Relaxed structures from a DFT study of Si substituting for Ti at the (101) twin boundary in C54 TiSi2

They can include metastable forms and reference structures, such as a clean host or a free molecule. Learned potentials proposed many of the starting structures, and made any amorphous part.

A periodic cell (Si113Ti55), relaxed in r2SCAN with the first 20 atoms held:
168
Lattice="8.228 4.885 0 -8.228 4.885 0 0 0 28.9399" pbc="T T T"
Si 2.457 2.661 0
Ti -3.067 2.868 0
Si -0.41 2.869 0
Si -6.571 5.103 0
Si 1.657 5.103 0
Si -3.704 5.312 0
Ti -1.047 5.31 0
Si 4.524 5.312 0
Ti 7.181 5.31 0
Si 2.457 7.546 0
Ti -3.067 7.753 0
Si -0.41 7.754 0
Ti 1.037 1.695 1.979
Ti -5.151 4.137 1.979
Ti 3.077 4.137 1.979
Ti 1.037 6.58 1.979
Ti 1.037 1.695 26.961
Ti -5.151 4.137 26.961
Ti 3.077 4.137 26.961
Ti 1.037 6.58 26.961
Si 0.29 4.135 2.038
Si -4.404 6.577 2.038
Si 3.825 6.577 2.039
Si 0.29 9.02 2.038
Si -1.759 1.705 2.068
Si -2.355 4.148 2.068
Si 5.873 4.147 2.068
Si -1.759 6.59 2.068
Si -0.305 0.539 4.128
Si -3.808 2.982 4.131
Ti -1.03 2.98 4.132
Si 1.761 2.954 4.096
Si 4.42 2.983 4.13
Si -5.873 5.396 4.096
Ti -3.084 5.422 4.132
Si -0.304 5.424 4.131
Si 2.355 5.396 4.096
Ti 5.145 5.422 4.131
Si 1.76 7.838 4.097
Ti -1.029 7.864 4.131
Si -2.361 1.819 6.206
Si 0.314 1.8 6.195
Si -4.425 4.245 6.198
Ti 1.031 4.242 6.179
Si 3.805 4.245 6.199
Si -1.753 4.261 6.207
Si 6.478 4.26 6.206
Ti -5.141 6.686 6.179
Si -2.362 6.704 6.207
Si 0.31 6.686 6.198
Ti 3.087 6.686 6.18
Ti 1.029 9.127 6.179
Ti -1.025 0.643 8.291
Ti -3.091 3.086 8.29
Si -0.313 3.083 8.261
Si 2.364 3.078 8.264
Ti 5.149 3.089 8.293
Si -6.47 5.512 8.263
Si -3.803 5.529 8.27
Ti -1.031 5.533 8.293
Si 1.749 5.517 8.262
Si 4.425 5.526 8.271
Si -0.304 7.971 8.271
Si 2.361 7.957 8.273
Ti 1.049 1.903 10.348
Si 0.286 4.351 10.31
Si -4.408 6.79 10.345
Ti 1.023 6.794 10.338
Si 3.809 6.798 10.335
Si 0.316 9.236 10.339
Si -1.772 1.929 10.358
Ti 3.086 4.345 10.359
Ti -5.151 4.367 10.362
Si -2.368 4.379 10.368
Si 5.88 4.372 10.377
Si -1.76 6.822 10.379
Si 1.633 3.301 12.313
Si -0.265 0.768 12.407
Si -3.863 3.187 12.441
Ti -1.089 3.206 12.445
Si 4.468 3.192 12.413
Si -0.298 5.643 12.424
Si 2.357 5.67 12.396
Si 1.766 8.099 12.402
Ti -3.058 5.629 12.502
Ti 5.127 5.621 12.483
Si -5.796 5.671 12.512
Ti -1.017 8.099 12.491
Si 0.119 2.045 14.471
Si -2.489 2.239 14.47
Si 2.579 2.375 14.471
Ti -7.192 4.506 14.47
Si -4.563 4.524 14.47
Ti 1.03 4.46 14.47
Si 3.724 4.489 14.469
Si -1.653 4.639 14.469
Si 6.592 4.702 14.469
Si 0.407 6.91 14.469
Ti 3.064 6.913 14.47
Si -2.31 7.068 14.469
Ti -3.06 5.629 16.436
Si -5.798 5.67 16.428
Ti -1.019 8.099 16.448
Si -0.268 0.767 16.533
Si -3.864 3.186 16.499
Ti -1.09 3.206 16.495
Si 4.464 3.19 16.527
Si -0.299 5.643 16.514
Ti 5.125 5.62 16.456
Si 2.357 5.67 16.544
Si 1.764 8.098 16.537
Si 1.631 3.301 16.627
Si -1.773 1.929 18.582
Ti 1.048 1.903 18.591
Ti 3.085 4.345 18.58
Ti -5.152 4.367 18.578
Si -2.369 4.379 18.57
Si 0.285 4.352 18.63
Si 5.878 4.371 18.562
Si -4.409 6.791 18.595
Si -1.76 6.822 18.56
Ti 1.022 6.794 18.601
Si 3.808 6.799 18.605
Si 0.316 9.236 18.601
Ti -1.026 0.643 20.649
Ti -3.092 3.086 20.65
Ti 5.148 3.089 20.648
Ti -1.032 5.533 20.647
Si -0.313 3.082 20.679
Si 2.363 3.078 20.675
Si -6.471 5.513 20.676
Si -3.804 5.529 20.67
Si 1.748 5.518 20.677
Si 4.424 5.525 20.669
Si -0.305 7.971 20.669
Si 2.36 7.958 20.667
Si -2.362 1.819 22.733
Si 0.313 1.8 22.745
Si -4.426 4.246 22.742
Si 3.805 4.245 22.741
Si -1.753 4.261 22.733
Si 6.477 4.259 22.733
Si -2.363 6.703 22.733
Si 0.31 6.687 22.742
Ti 1.03 4.242 22.76
Ti -5.142 6.686 22.761
Ti 3.086 6.686 22.76
Ti 1.028 9.127 22.761
Si -0.305 0.539 24.811
Si -3.808 2.982 24.809
Ti -1.03 2.979 24.808
Si 1.761 2.954 24.844
Si 4.42 2.982 24.81
Si -5.874 5.396 24.844
Ti -3.084 5.422 24.808
Si -0.305 5.424 24.809
Si 2.355 5.397 24.844
Ti 5.145 5.422 24.809
Si 1.759 7.838 24.843
Ti -1.03 7.864 24.809
Si -1.759 1.705 26.872
Si -2.356 4.148 26.871
Si 0.29 4.135 26.902
Si 5.873 4.147 26.872
Si -4.403 6.577 26.902
Si -1.759 6.59 26.872
Si 3.825 6.577 26.901
Si 0.29 9.02 26.902

A periodic cell (Si113Ti55), relaxed in r2SCAN with the first 20 atoms held:
168
Lattice="8.228 4.885 0 -8.228 4.885 0 0 0 28.9399" pbc="T T T"
Si 2.457 2.661 0
Ti -3.067 2.868 0
Si -0.41 2.869 0
Si -6.571 5.103 0
Si 1.657 5.103 0
Si -3.704 5.312 0
Ti -1.047 5.31 0
Si 4.524 5.312 0
Ti 7.181 5.31 0
Si 2.457 7.546 0
Ti -3.067 7.753 0
Si -0.41 7.754 0
Ti 1.037 1.695 1.979
Ti -5.151 4.137 1.979
Ti 3.077 4.137 1.979
Ti 1.037 6.58 1.979
Ti 1.037 1.695 26.961
Ti -5.151 4.137 26.961
Ti 3.077 4.137 26.961
Ti 1.037 6.58 26.961
Si 0.292 4.134 2.038
Si -4.402 6.577 2.038
Si 3.826 6.576 2.039
Si 0.29 9.019 2.038
Si -1.758 1.705 2.067
Si -2.354 4.147 2.068
Si 5.876 4.148 2.068
Si -1.759 6.59 2.068
Si -0.301 0.537 4.128
Si -3.805 2.982 4.127
Ti -1.025 2.977 4.132
Si 1.764 2.954 4.096
Si 4.424 2.982 4.128
Si -5.868 5.395 4.096
Ti -3.079 5.423 4.133
Si -0.303 5.421 4.125
Si 2.36 5.395 4.097
Ti 5.15 5.423 4.135
Si 1.765 7.838 4.094
Ti -1.026 7.863 4.133
Si -2.358 1.818 6.208
Si 0.32 1.798 6.192
Si -4.408 4.245 6.194
Ti 1.034 4.24 6.181
Si 3.815 4.244 6.199
Si -1.747 4.261 6.208
Si 6.481 4.267 6.203
Ti -5.132 6.686 6.177
Si -2.349 6.704 6.208
Si 0.324 6.682 6.183
Ti 3.095 6.685 6.178
Ti 1.04 9.126 6.176
Si -6.441 5.534 8.246
Si -0.304 7.954 8.239
Ti -1.021 0.632 8.308
Ti -3.084 3.086 8.289
Si -0.304 3.078 8.259
Si 2.369 3.079 8.263
Ti 5.161 3.09 8.311
Si -3.791 5.53 8.271
Ti -1.016 5.525 8.297
Si 1.762 5.519 8.263
Si 4.426 5.527 8.274
Si 2.374 7.964 8.258
Si 0.427 9.263 10.2
Ti 1.021 1.907 10.34
Si 0.302 4.342 10.328
Ti 3.081 4.349 10.346
Ti -5.113 4.357 10.339
Ti 1.044 6.8 10.348
Si 3.825 6.787 10.344
Si -1.753 1.941 10.375
Si -2.336 4.369 10.372
Si 5.817 4.423 10.357
Si -4.406 6.803 10.359
Si -1.82 6.804 10.357
Si -0.569 7.968 12.158
Si -3.779 3.215 12.445
Si 1.757 3.179 12.408
Si -5.907 5.631 12.394
Si -0.265 5.58 12.424
Si 2.351 5.608 12.411
Si 1.965 8.061 12.385
Si -0.375 0.711 12.473
Ti -1.039 3.187 12.493
Si 4.348 3.21 12.476
Ti -3.085 5.646 12.482
Ti 5.126 5.661 12.508
Ti -7.212 4.444 14.433
Si 6.539 4.563 14.389
Si 0.402 2.026 14.458
Ti 3.048 2.025 14.467
Si -2.465 2.236 14.485
Si -4.53 4.475 14.475
Ti 1.011 4.491 14.464
Si 3.681 4.475 14.495
Si -1.67 4.71 14.455
Si 0.358 6.905 14.545
Ti 3.045 6.917 14.462
Si -2.447 7.121 14.46
Ti -1.059 3.207 16.43
Ti 5.126 5.642 16.45
Ti -1.076 8.084 16.442
Si -0.328 0.75 16.481
Si -3.841 3.2 16.508
Si 1.733 3.194 16.526
Si 4.389 3.195 16.509
Si -5.894 5.64 16.538
Ti -3.109 5.637 16.475
Si 2.324 5.644 16.537
Si 1.74 8.091 16.539
Si -0.326 5.643 16.559
Si -1.775 1.938 18.556
Ti 1.008 1.912 18.589
Ti -5.164 4.356 18.595
Si -2.378 4.38 18.571
Si 0.296 4.353 18.608
Ti 3.066 4.358 18.595
Si 5.851 4.381 18.565
Si -4.438 6.798 18.6
Si -1.783 6.827 18.575
Ti 1.018 6.8 18.608
Si 3.797 6.796 18.595
Si 0.282 9.238 18.594
Ti -1.044 0.65 20.643
Ti -3.099 3.088 20.648
Ti 5.129 3.091 20.648
Ti -1.041 5.532 20.648
Si -0.328 3.086 20.672
Si 2.35 3.075 20.673
Si -6.493 5.519 20.672
Si -3.819 5.53 20.669
Si 1.74 5.518 20.68
Si 4.41 5.531 20.666
Si -0.323 7.976 20.67
Si 2.348 7.96 20.675
Si -2.373 1.82 22.733
Si 0.302 1.804 22.738
Si -4.433 4.249 22.741
Si 3.794 4.248 22.741
Si -1.762 4.264 22.734
Si 6.468 4.264 22.732
Si -2.372 6.706 22.733
Si 0.302 6.69 22.741
Ti 1.019 4.245 22.764
Ti -5.153 6.69 22.761
Ti 3.078 6.69 22.762
Ti 1.02 9.131 22.763
Si -0.311 0.541 24.81
Si -3.814 2.983 24.809
Ti -1.036 2.982 24.808
Si 1.754 2.955 24.844
Si 4.414 2.983 24.809
Si -5.879 5.397 24.845
Ti -3.089 5.423 24.809
Si -0.31 5.427 24.81
Si 2.349 5.397 24.845
Ti 5.139 5.423 24.809
Si 1.754 7.84 24.844
Ti -1.036 7.867 24.808
Si -1.759 1.705 26.872
Si -2.357 4.148 26.872
Si 0.288 4.136 26.901
Si 5.87 4.148 26.872
Si -4.405 6.578 26.902
Si -1.759 6.591 26.872
Si 3.823 6.578 26.901
Si 0.289 9.02 26.9

A slab (Si113Ti55), relaxed in r2SCAN with the first 20 atoms held:
168
Lattice="8.228 4.885 0 -8.228 4.885 0 0 0 39.89" pbc="T T F"
Ti 1.039 1.684 16.907
Ti -5.15 4.126 16.907
Ti 3.078 4.126 16.907
Ti 1.039 6.569 16.907
Si 2.454 2.659 18.899
Ti -3.07 2.854 18.903
Si -0.406 2.855 18.904
Si -6.565 5.101 18.899
Si 1.663 5.101 18.899
Si -3.705 5.297 18.904
Ti -1.041 5.296 18.903
Si 4.523 5.297 18.904
Ti 7.187 5.296 18.903
Si 2.454 7.544 18.899
Ti -3.07 7.739 18.903
Si -0.406 7.74 18.904
Ti 1.041 1.681 20.889
Ti -5.151 4.123 20.889
Ti 3.077 4.123 20.889
Ti 1.041 6.566 20.889
Si 4.643 3.26 6.379
Si 1.378 3.729 6.446
Si 2.618 5.854 6.445
Si 1.539 8.03 6.357
Si -3.778 3.211 6.493
Ti -1.136 3.196 6.507
Ti -3.045 5.648 6.527
Si -0.477 5.647 6.521
Ti 5.179 5.659 6.499
Ti -1.054 8.067 6.485
Si -0.47 0.764 6.57
Si 2.789 1.708 6.588
Ti -5.162 4.389 8.393
Ti 1.014 1.937 8.471
Ti 3.074 4.319 8.468
Si 5.885 4.337 8.542
Ti 1.035 6.755 8.506
Si 0.347 9.227 8.483
Si -1.793 1.895 8.57
Si -2.375 4.337 8.57
Si 0.236 4.345 8.594
Si -1.749 6.792 8.562
Si 3.812 6.806 8.55
Si -4.311 6.777 8.694
Ti -1.031 0.622 10.622
Ti -3.082 3.059 10.64
Si 2.354 3.095 10.613
Ti 5.151 3.066 10.629
Si -6.488 5.545 10.587
Ti -1.031 5.513 10.636
Si 1.758 5.532 10.616
Si 4.41 5.504 10.629
Si -0.278 7.961 10.615
Si 2.376 7.995 10.574
Si -0.309 3.06 10.651
Si -3.813 5.486 10.684
Si -2.364 1.791 12.705
Si 0.315 1.792 12.7
Si -4.435 4.232 12.72
Si -1.749 4.237 12.706
Ti 1.029 4.238 12.704
Si 3.805 4.236 12.703
Si 6.489 4.242 12.701
Ti -5.147 6.678 12.7
Si -2.358 6.684 12.707
Si 0.31 6.684 12.693
Ti 3.086 6.684 12.692
Ti 1.035 9.125 12.694
Si -0.303 0.521 14.766
Si 1.76 2.946 14.791
Si -3.806 2.961 14.772
Ti -1.028 2.962 14.773
Si 4.421 2.964 14.767
Si -5.874 5.39 14.793
Ti -3.082 5.404 14.774
Si -0.3 5.409 14.766
Si 2.358 5.39 14.787
Ti 5.147 5.402 14.774
Ti -1.028 7.848 14.773
Si 1.759 7.831 14.787
Si -1.756 1.69 16.836
Si -2.353 4.133 16.836
Si 5.873 4.132 16.837
Si -1.756 6.575 16.836
Si 0.292 4.124 16.863
Si -4.404 6.565 16.862
Si 3.824 6.565 16.864
Si 0.292 9.008 16.863
Si 0.291 4.121 20.943
Si -4.401 6.564 20.943
Si 3.826 6.563 20.943
Si 0.292 9.006 20.942
Si -1.757 1.69 20.971
Si -2.353 4.132 20.972
Si 5.874 4.132 20.973
Si -1.756 6.575 20.972
Si -0.304 0.524 23.035
Si 1.763 2.941 23.004
Si -3.805 2.966 23.035
Ti -1.03 2.964 23.037
Si 4.422 2.968 23.037
Si -5.871 5.383 23.004
Ti -3.081 5.407 23.035
Si -0.302 5.41 23.037
Si 2.358 5.384 23.004
Ti 5.149 5.409 23.039
Si 1.759 7.824 23.006
Ti -1.029 7.851 23.037
Si -2.364 1.806 25.117
Si 0.315 1.787 25.097
Si -4.427 4.228 25.1
Si -1.751 4.249 25.111
Ti 1.032 4.231 25.089
Si 3.808 4.232 25.108
Si 6.484 4.247 25.117
Ti -5.142 6.671 25.086
Si -2.359 6.693 25.106
Si 0.308 6.677 25.108
Ti 3.086 6.672 25.087
Ti 1.033 9.115 25.09
Ti -1.022 0.635 27.207
Ti -3.081 3.069 27.208
Si -0.314 3.067 27.16
Si 2.356 3.074 27.163
Ti 5.149 3.072 27.189
Si -6.477 5.499 27.18
Si -3.785 5.503 27.152
Ti -1.031 5.517 27.199
Si 1.751 5.515 27.169
Si 4.427 5.514 27.186
Si 2.376 7.95 27.178
Si -0.292 7.962 27.188
Si 0.29 4.326 29.201
Si -4.47 6.743 29.161
Si -1.738 1.931 29.308
Ti 1.037 1.895 29.272
Ti -5.156 4.33 29.273
Ti 3.076 4.335 29.265
Si -2.38 4.382 29.294
Si 5.904 4.377 29.26
Si -1.753 6.822 29.27
Ti 1.046 6.787 29.266
Si 3.832 6.781 29.276
Si 0.298 9.229 29.294
Si 4.451 3.15 31.046
Si -0.181 5.626 31.201
Si 1.661 3.228 31.307
Si -0.273 0.788 31.395
Si -3.783 3.138 31.4
Ti -1.092 3.245 31.421
Ti -3.083 5.645 31.411
Si 2.403 5.636 31.37
Ti 5.163 5.551 31.415
Si -5.869 5.674 31.385
Ti -1.025 8.067 31.401
Si 1.794 8.089 31.368
Si -4.562 4.58 33.22
Si -1.357 5.48 33.248
Si -2.994 7.672 33.251
Ti 1.028 4.495 33.376
Ti -7.139 4.636 33.446
Ti 3.051 6.937 33.442
Si 6.766 4.607 33.52
Si 0.502 7.045 33.488
Si -0.225 2.121 33.554
Si 3.611 4.486 33.569
Si -2.67 1.768 33.743
Si 2.145 2.21 33.687

A slab (Si113Ti55), relaxed in r2SCAN with the first 20 atoms held:
168
Lattice="8.228 4.885 0 -8.228 4.885 0 0 0 39.89" pbc="T T F"
Ti 1.039 1.684 16.907
Ti -5.15 4.126 16.907
Ti 3.078 4.126 16.907
Ti 1.039 6.569 16.907
Si 2.454 2.659 18.899
Ti -3.07 2.854 18.903
Si -0.406 2.855 18.904
Si -6.565 5.101 18.899
Si 1.663 5.101 18.899
Si -3.705 5.297 18.904
Ti -1.041 5.296 18.903
Si 4.523 5.297 18.904
Ti 7.187 5.296 18.903
Si 2.454 7.544 18.899
Ti -3.07 7.739 18.903
Si -0.406 7.74 18.904
Ti 1.041 1.681 20.889
Ti -5.151 4.123 20.889
Ti 3.077 4.123 20.889
Ti 1.041 6.566 20.889
Si -0.488 0.552 6.284
Si -6.423 5.892 6.269
Si 1.329 8.107 6.304
Si 4.243 3.336 6.414
Si 0.175 5.635 6.379
Ti -1.219 7.853 6.435
Ti -0.93 3.137 6.506
Ti 5.186 5.682 6.475
Si 2.629 5.92 6.458
Si -3.563 3.368 6.569
Si 1.766 3.402 6.56
Si -3.201 5.83 6.794
Ti -5.197 4.405 8.322
Si -1.767 1.84 8.53
Si -2.237 4.269 8.55
Si 5.805 4.315 8.509
Si 0.281 4.375 8.531
Ti 1.066 6.783 8.55
Si 3.852 6.824 8.523
Si 0.259 9.195 8.451
Ti 0.966 1.921 8.572
Ti 3.079 4.362 8.575
Si -4.552 6.841 8.638
Si -1.684 6.811 8.618
Ti -1.018 0.609 10.61
Ti -3.069 3.069 10.618
Si -0.299 3.062 10.645
Ti 5.136 3.06 10.61
Si -6.487 5.523 10.613
Si -3.796 5.503 10.619
Ti -1.032 5.501 10.626
Si 1.763 5.537 10.644
Si 4.423 5.518 10.633
Si -0.272 7.947 10.626
Si 2.391 7.996 10.569
Si 2.325 3.1 10.66
Si -2.364 1.794 12.698
Si 0.311 1.787 12.705
Si -4.426 4.237 12.693
Si -1.758 4.236 12.704
Ti 1.017 4.235 12.714
Si 3.802 4.238 12.705
Si 6.481 4.242 12.695
Ti -5.144 6.671 12.704
Si -2.366 6.687 12.696
Si 0.31 6.681 12.703
Ti 3.089 6.69 12.698
Ti 1.037 9.12 12.703
Si -0.303 0.521 14.767
Si 1.76 2.942 14.791
Si -3.807 2.964 14.765
Ti -1.029 2.962 14.772
Si 4.421 2.965 14.763
Si -5.871 5.388 14.794
Ti -3.084 5.405 14.769
Si -0.306 5.408 14.771
Si 2.356 5.389 14.789
Ti 5.146 5.404 14.773
Ti -1.031 7.848 14.768
Si 1.76 7.831 14.791
Si -1.757 1.689 16.836
Si -2.354 4.133 16.834
Si 5.874 4.133 16.836
Si -1.758 6.575 16.834
Si 0.292 4.123 16.863
Si -4.403 6.565 16.862
Si 3.825 6.566 16.861
Si 0.292 9.008 16.862
Si 0.291 4.121 20.943
Si -4.401 6.564 20.943
Si 3.826 6.564 20.943
Si 0.291 9.007 20.943
Si -1.756 1.69 20.972
Si -2.354 4.132 20.973
Si 5.874 4.133 20.973
Si -1.756 6.575 20.973
Si -0.305 0.525 23.037
Si 1.761 2.94 23.003
Si -3.806 2.967 23.037
Ti -1.03 2.965 23.039
Si 4.422 2.967 23.037
Si -5.871 5.382 23.003
Ti -3.081 5.408 23.039
Si -0.305 5.41 23.037
Si 2.356 5.382 23.003
Ti 5.147 5.408 23.039
Si 1.761 7.825 23.003
Ti -1.03 7.85 23.039
Si -2.361 1.806 25.117
Si 0.312 1.787 25.106
Si -4.422 4.23 25.106
Si -1.749 4.248 25.117
Ti 1.031 4.228 25.084
Si 3.806 4.23 25.106
Si 6.479 4.248 25.117
Ti -5.141 6.671 25.084
Si -2.361 6.691 25.117
Si 0.311 6.672 25.106
Ti 3.087 6.67 25.084
Ti 1.031 9.113 25.084
Ti -1.028 0.634 27.207
Ti -3.083 3.076 27.207
Si -0.312 3.071 27.176
Si 2.367 3.057 27.169
Ti 5.145 3.076 27.207
Si -6.477 5.499 27.169
Si -3.798 5.514 27.176
Ti -1.028 5.519 27.207
Si 1.75 5.5 27.169
Si 4.43 5.514 27.176
Si 2.367 7.942 27.169
Si -0.312 7.956 27.176
Ti 1.036 1.889 29.246
Ti -5.147 4.331 29.246
Si 0.295 4.327 29.238
Ti 3.081 4.332 29.246
Si -4.405 6.769 29.238
Ti 1.036 6.774 29.246
Si 3.823 6.769 29.238
Si 0.295 9.212 29.238
Si -1.747 1.939 29.302
Si -2.364 4.381 29.302
Si 5.864 4.382 29.302
Si -1.747 6.824 29.302
Si -0.259 0.748 31.286
Si -3.851 3.19 31.287
Si 1.774 3.161 31.318
Si 4.376 3.19 31.287
Si -5.884 5.603 31.317
Si -0.259 5.633 31.286
Si 2.344 5.604 31.318
Si 1.774 8.046 31.318
Ti -1.024 3.197 31.439
Ti -3.086 5.64 31.438
Ti 5.142 5.64 31.438
Ti -1.024 8.082 31.438
Si 0.459 2.013 33.373
Ti 3.042 2.005 33.375
Si -2.653 2.505 33.374
Ti -7.153 4.447 33.375
Ti 1.075 4.447 33.375
Si -4.569 4.455 33.372
Si 3.658 4.455 33.372
Si -1.456 4.951 33.373
Si 6.771 4.95 33.373
Si 0.459 6.898 33.373
Ti 3.042 6.89 33.375
Si -2.654 7.392 33.374

A slab (Si113Ti55), relaxed in r2SCAN with the first 20 atoms held:
168
Lattice="8.228 4.885 0 -8.228 4.885 0 0 0 39.89" pbc="T T F"
Ti 1.039 1.684 16.907
Ti -5.15 4.126 16.907
Ti 3.078 4.126 16.907
Ti 1.039 6.569 16.907
Si 2.454 2.659 18.899
Ti -3.07 2.854 18.903
Si -0.406 2.855 18.904
Si -6.565 5.101 18.899
Si 1.663 5.101 18.899
Si -3.705 5.297 18.904
Ti -1.041 5.296 18.903
Si 4.523 5.297 18.904
Ti 7.187 5.296 18.903
Si 2.454 7.544 18.899
Ti -3.07 7.739 18.903
Si -0.406 7.74 18.904
Ti 1.041 1.681 20.889
Ti -5.151 4.123 20.889
Ti 3.077 4.123 20.889
Ti 1.041 6.566 20.889
Si 1.402 3.639 6.436
Si 1.655 8.044 6.382
Ti -1.115 3.141 6.474
Ti 5.17 5.627 6.505
Si 2.612 5.8 6.487
Ti -0.954 8.082 6.488
Si -0.446 0.745 6.556
Si 4.752 3.098 6.582
Si -3.848 3.163 6.602
Si -5.349 6.581 6.617
Si -0.682 5.571 6.71
Ti -5.175 4.356 8.443
Si -2.473 4.425 8.382
Ti 0.999 1.926 8.488
Ti 3.107 4.274 8.483
Ti 1.017 6.753 8.511
Si 0.358 9.222 8.5
Si -1.787 1.944 8.564
Si 0.29 4.325 8.594
Si 5.905 4.402 8.565
Si 3.806 6.759 8.572
Si -1.785 6.872 8.552
Si -4.347 6.738 8.756
Ti -1.018 0.631 10.619
Ti -3.069 3.083 10.607
Si -0.316 3.071 10.636
Si 2.358 3.079 10.624
Ti 5.159 3.062 10.621
Si -6.483 5.535 10.599
Ti -1.047 5.52 10.614
Si 1.767 5.524 10.613
Si -0.284 7.958 10.619
Si 2.373 7.983 10.591
Si -3.797 5.48 10.722
Si 4.413 5.507 10.651
Si -2.366 1.808 12.695
Si 0.309 1.795 12.698
Si -4.441 4.223 12.728
Si -1.749 4.249 12.697
Ti 1.029 4.238 12.7
Si 3.803 4.231 12.71
Si 6.493 4.254 12.7
Ti -5.153 6.673 12.714
Si -2.352 6.698 12.711
Si 0.307 6.683 12.691
Ti 3.083 6.675 12.694
Ti 1.035 9.125 12.701
Si -0.302 0.525 14.766
Si 1.758 2.944 14.791
Si -3.804 2.961 14.773
Ti -1.031 2.966 14.767
Si 4.423 2.964 14.769
Si -5.875 5.386 14.798
Ti -3.081 5.404 14.774
Si -0.3 5.41 14.767
Si 2.356 5.388 14.789
Ti 5.148 5.405 14.77
Si 1.759 7.828 14.788
Ti -1.029 7.85 14.769
Si -1.756 1.691 16.834
Si -2.354 4.134 16.837
Si 5.874 4.135 16.836
Si -1.758 6.577 16.834
Si 0.292 4.124 16.862
Si -4.403 6.565 16.864
Si 3.824 6.564 16.864
Si 0.291 9.008 16.863
Si 0.292 4.122 20.944
Si -4.401 6.564 20.944
Si 3.827 6.564 20.944
Si 0.291 9.007 20.944
Si -1.756 1.689 20.973
Si -2.354 4.132 20.973
Si 5.873 4.132 20.973
Si -1.755 6.575 20.973
Si -0.304 0.525 23.038
Si 1.761 2.938 23.005
Si -3.805 2.967 23.038
Ti -1.029 2.965 23.04
Si 4.424 2.967 23.038
Si -5.872 5.381 23.003
Ti -3.08 5.408 23.039
Si -0.304 5.409 23.039
Si 2.357 5.38 23.004
Ti 5.148 5.408 23.038
Ti -1.029 7.849 23.038
Si 1.761 7.823 23.004
Si -2.362 1.805 25.118
Si 0.311 1.788 25.107
Si -4.421 4.229 25.108
Si -1.747 4.248 25.119
Ti 1.033 4.228 25.085
Si 3.807 4.231 25.11
Si 6.479 4.247 25.114
Ti -5.141 6.671 25.083
Si -2.36 6.691 25.117
Si 0.313 6.671 25.109
Ti 3.086 6.669 25.085
Ti 1.031 9.113 25.085
Ti -1.024 0.63 27.196
Ti -3.082 3.083 27.207
Si -0.304 3.075 27.188
Si 2.364 3.055 27.168
Ti 5.15 3.068 27.21
Si -6.473 5.495 27.166
Si -3.798 5.514 27.18
Ti -1.034 5.518 27.215
Si 1.749 5.499 27.173
Si 4.427 5.515 27.179
Si 2.37 7.94 27.17
Si -0.315 7.953 27.178
Ti 1.046 1.891 29.241
Ti -5.15 4.339 29.249
Ti 3.089 4.326 29.24
Si -4.402 6.76 29.248
Si 0.317 9.214 29.226
Si -1.756 1.936 29.273
Si 0.292 4.332 29.271
Si -2.379 4.386 29.324
Si 5.873 4.368 29.28
Si -1.734 6.816 29.317
Ti 1.03 6.772 29.253
Si 3.818 6.785 29.254
Si -0.276 0.734 31.258
Si 1.779 3.166 31.307
Si 4.395 3.185 31.289
Si -5.869 5.6 31.335
Si 2.343 5.603 31.296
Si 1.766 8.032 31.314
Si -3.832 3.194 31.352
Ti -1.049 3.154 31.402
Si -0.318 5.6 31.404
Ti 5.135 5.631 31.359
Ti -1.017 8.083 31.444
Ti -3.04 5.636 31.551
Si 0.473 2.01 33.318
Ti 3.04 1.988 33.412
Ti -7.205 4.42 33.356
Si -4.652 4.403 33.437
Ti 1.144 4.424 33.386
Si 3.753 4.426 33.386
Si 6.725 4.955 33.394
Si 0.453 6.841 33.367
Ti 3.037 6.852 33.354
Si -2.652 2.207 33.451
Si -2.651 7.645 33.459
Si -1.369 4.291 33.693
Si -3.018 5.668 34.605
